Relaxed structures: Cmcm DyCl3(021) on I-4 Cu2ZnSnS4(100)

3 cells of DyCl3(021) on 2 of Cu2ZnSnS4(100), with [100] along [010]; the film is strained by +4.4% and −4.8% in the plane and +0.9% along its normal. The learned potential PET-MAD placed the film on the substrate, for up to three pairs of terminations. DFT then relaxed up to 6 Å on each side of the interface, with the rest of the substrate held and the rest of the film rigid, and the same atoms of each slab alone.

The interface (Cl72Cu36Dy24S72Sn18Zn18), relaxed in r2SCAN+rVV10:
240
Lattice="-10.7916 0 0 -5.3958 -10.7689 0 0 0 60.48" pbc="T T F"
S -8.948 -5.972 7.664
S -3.553 -5.972 7.664
S -12.818 -4.495 7.768
S -7.422 -4.495 7.768
Sn -8.668 -2.428 8.878
Sn -3.272 -2.428 8.878
Zn -10.8 -5.245 9.053
Zn -5.405 -5.245 9.053
Cu -13.923 -7.44 9.253
Cu -8.528 -7.44 9.253
Cu -10.445 -0.374 9.643
Cu -5.049 -0.374 9.643
S -14.688 -9.36 10.186
S -9.293 -9.36 10.186
S -12.119 -6.691 10.339
S -6.723 -6.691 10.339
S -6.783 -1.472 10.351
S -1.387 -1.472 10.351
S -9.54 -4.029 10.562
S -4.144 -4.029 10.562
Zn -8.018 -0.018 11.65
Zn -2.622 -0.018 11.65
Sn -10.755 -8.089 11.741
Sn -5.36 -8.089 11.741
Cu -13.482 -5.399 11.657
Cu -8.086 -5.399 11.657
Cu -10.842 -2.651 11.804
Cu -5.447 -2.651 11.804
S -12.122 -4.102 13.009
S -6.726 -4.102 13.009
S -9.498 -1.248 13.019
S -4.102 -1.248 13.019
S -12.176 -9.48 13.135
S -6.781 -9.48 13.135
S -9.333 -6.686 13.117
S -3.938 -6.686 13.117
Cu -13.489 -8.077 14.414
Cu -8.094 -8.077 14.414
Zn -10.792 -5.385 14.414
Zn -5.396 -5.385 14.414
Sn -8.094 -2.692 14.414
Sn -2.698 -2.692 14.414
Cu -5.396 0 14.414
Cu 0 0 14.414
S -14.795 -9.469 15.684
S -9.399 -9.469 15.684
S -12.219 -6.684 15.719
S -6.823 -6.684 15.719
S -9.486 -4.085 15.842
S -4.091 -4.085 15.842
S -6.666 -1.3 15.807
S -1.27 -1.3 15.807
Sn -10.792 -8.077 17.112
Sn -5.396 -8.077 17.112
Cu -8.094 -5.385 17.112
Cu -2.698 -5.385 17.112
Cu -10.792 -2.692 17.112
Cu -5.396 -2.692 17.112
Zn -8.094 0 17.112
Zn -2.698 0 17.112
S -12.097 -4.085 18.382
S -6.701 -4.085 18.382
S -9.521 -1.3 18.417
S -4.125 -1.3 18.417
S -12.184 -9.469 18.539
S -6.789 -9.469 18.539
S -9.364 -6.684 18.505
S -3.968 -6.684 18.505
Cu -13.489 -8.077 19.81
Cu -8.094 -8.077 19.81
Zn -10.792 -5.385 19.81
Zn -5.396 -5.385 19.81
Sn -8.094 -2.692 19.81
Sn -2.698 -2.692 19.81
Cu -5.396 0 19.81
Cu 0 0 19.81
S -14.795 -9.469 21.08
S -9.399 -9.469 21.08
S -12.219 -6.684 21.115
S -6.823 -6.684 21.115
S -9.486 -4.085 21.237
S -4.091 -4.085 21.237
S -6.666 -1.3 21.203
S -1.27 -1.3 21.203
Sn -10.792 -8.077 22.508
Sn -5.396 -8.077 22.508
Cu -8.094 -5.385 22.508
Cu -2.698 -5.385 22.508
Cu -10.792 -2.692 22.508
Cu -5.396 -2.692 22.508
Zn -8.094 0 22.508
Zn -2.698 0 22.508
S -12.097 -4.085 23.778
S -6.701 -4.085 23.778
S -9.521 -1.3 23.813
S -4.125 -1.3 23.813
S -12.184 -9.469 23.935
S -6.789 -9.469 23.935
S -9.364 -6.684 23.901
S -3.968 -6.684 23.901
Cu -13.489 -8.077 25.206
Cu -8.094 -8.077 25.206
Zn -10.792 -5.385 25.206
Zn -5.396 -5.385 25.206
Sn -8.094 -2.692 25.206
Sn -2.698 -2.692 25.206
Cu -5.396 0 25.206
Cu 0 0 25.206
S -14.793 -9.488 26.477
S -9.414 -9.474 26.473
S -12.247 -6.685 26.503
S -6.858 -6.667 26.509
S -9.466 -4.091 26.62
S -4.079 -4.086 26.622
S -6.682 -1.264 26.607
S -1.302 -1.253 26.612
Sn -5.423 -8.086 27.847
Sn -10.832 -8.096 27.877
Cu -2.718 -5.38 27.938
Cu -10.749 -2.627 27.854
Cu -5.346 -2.641 27.859
Zn -2.821 -0.038 27.949
Cu -8.093 -5.35 27.971
Zn -8.166 -0.032 27.957
S -12.014 -4.07 29.044
S -6.625 -4.02 29.11
S -9.437 -6.705 29.268
S -4.062 -6.692 29.263
S -9.37 -1.488 29.281
S -4.058 -1.428 29.314
S -12.293 -9.38 29.409
S -6.891 -9.374 29.359
Cu -0.27 -0.32 29.93
Cu -5.601 -0.204 30.261
Cu -13.09 -7.507 30.371
Cu -7.676 -7.518 30.38
Zn -10.748 -5.267 30.567
Zn -5.352 -5.257 30.587
Sn -2.1 -2.426 30.681
Sn -7.521 -2.432 30.803
S -12.648 -5.998 31.896
S -7.236 -6.037 31.932
S -8.792 -4.563 31.886
S -3.398 -4.507 31.86
Cl -10.73 -9.856 32.527
Cl -14.426 -9.844 32.522
Cl -7.235 -9.847 32.655
Cl -5.388 -2.009 34.087
Cl -9.029 -1.969 34.151
Dy -7.205 -0.042 34.194
Dy -5.399 -10.767 34.299
Cl -1.778 -1.994 34.262
Dy -3.598 -0.063 34.341
Cl -12.579 -7.912 34.705
Cl -9.026 -7.875 34.694
Cl -5.386 -7.853 34.669
Cl -14.367 -10.19 36.174
Cl -10.831 -10.236 36.18
Cl -7.19 -10.159 36.225
Cl -12.595 -5.193 36.36
Cl -8.999 -5.182 36.371
Cl -5.396 -5.184 36.372
Dy -14.387 -7.218 36.614
Dy -10.798 -7.211 36.629
Dy -7.2 -7.204 36.603
Cl -10.796 -2.462 37.36
Cl -7.198 -2.465 37.355
Cl -3.601 -2.46 37.354
Cl -12.595 -8.251 38.231
Cl -8.997 -8.247 38.22
Cl -5.399 -8.241 38.214
Dy -8.997 -3.545 38.931
Dy -5.4 -3.545 38.931
Dy -1.802 -3.545 38.931
Cl -10.796 -5.582 39.102
Cl -7.198 -5.582 39.102
Cl -3.601 -5.582 39.102
Cl -8.995 -0.538 39.514
Cl -5.398 -0.538 39.514
Cl -1.801 -0.538 39.514
Cl -10.796 -2.952 40.871
Cl -7.198 -2.952 40.871
Cl -3.601 -2.952 40.871
Cl -14.391 -8.678 41.284
Cl -10.794 -8.678 41.284
Cl -7.197 -8.678 41.284
Dy -12.593 -10.717 41.455
Dy -8.995 -10.717 41.455
Dy -5.398 -10.717 41.455
Cl -12.594 -5.965 42.252
Cl -8.997 -5.965 42.252
Cl -5.4 -5.965 42.252
Cl -8.995 -1.049 43.015
Cl -5.398 -1.049 43.015
Cl -1.801 -1.049 43.015
Dy -10.796 -7.066 43.812
Dy -7.198 -7.066 43.812
Dy -3.601 -7.066 43.812
Cl -12.594 -9.103 43.984
Cl -8.997 -9.103 43.984
Cl -5.4 -9.103 43.984
Cl -10.794 -4.059 44.396
Cl -7.196 -4.059 44.396
Cl -3.599 -4.059 44.396
Cl -12.594 -6.473 45.753
Cl -8.997 -6.473 45.753
Cl -5.4 -6.473 45.753
Cl -10.794 -1.431 46.166
Cl -7.197 -1.431 46.166
Cl -3.599 -1.431 46.166
Dy -8.995 -3.469 46.336
Dy -5.398 -3.469 46.336
Dy -1.801 -3.469 46.336
Cl -14.391 -9.495 47.086
Cl -10.794 -9.495 47.086
Cl -7.196 -9.495 47.086
Cl -10.795 -4.54 47.914
Cl -7.197 -4.54 47.914
Cl -3.6 -4.54 47.914
Dy -12.593 -10.542 48.675
Dy -8.995 -10.542 48.675
Dy -5.398 -10.542 48.675
Cl -8.994 -1.801 48.906
Cl -5.397 -1.801 48.906
Cl -1.799 -1.801 48.906
Cl -12.592 -7.548 49.172
Cl -8.995 -7.548 49.172
Cl -5.397 -7.548 49.172
Cl -14.391 -9.927 50.632
Cl -10.793 -9.927 50.632
Cl -7.196 -9.927 50.632
Dy -10.793 -6.936 51.097
Dy -7.196 -6.936 51.097
Dy -3.599 -6.936 51.097
Cl -12.59 -4.968 51.223
Cl -8.993 -4.968 51.223
Cl -5.396 -4.968 51.223
Cl -12.592 -7.884 52.791
Cl -8.995 -7.884 52.791
Cl -5.397 -7.884 52.791
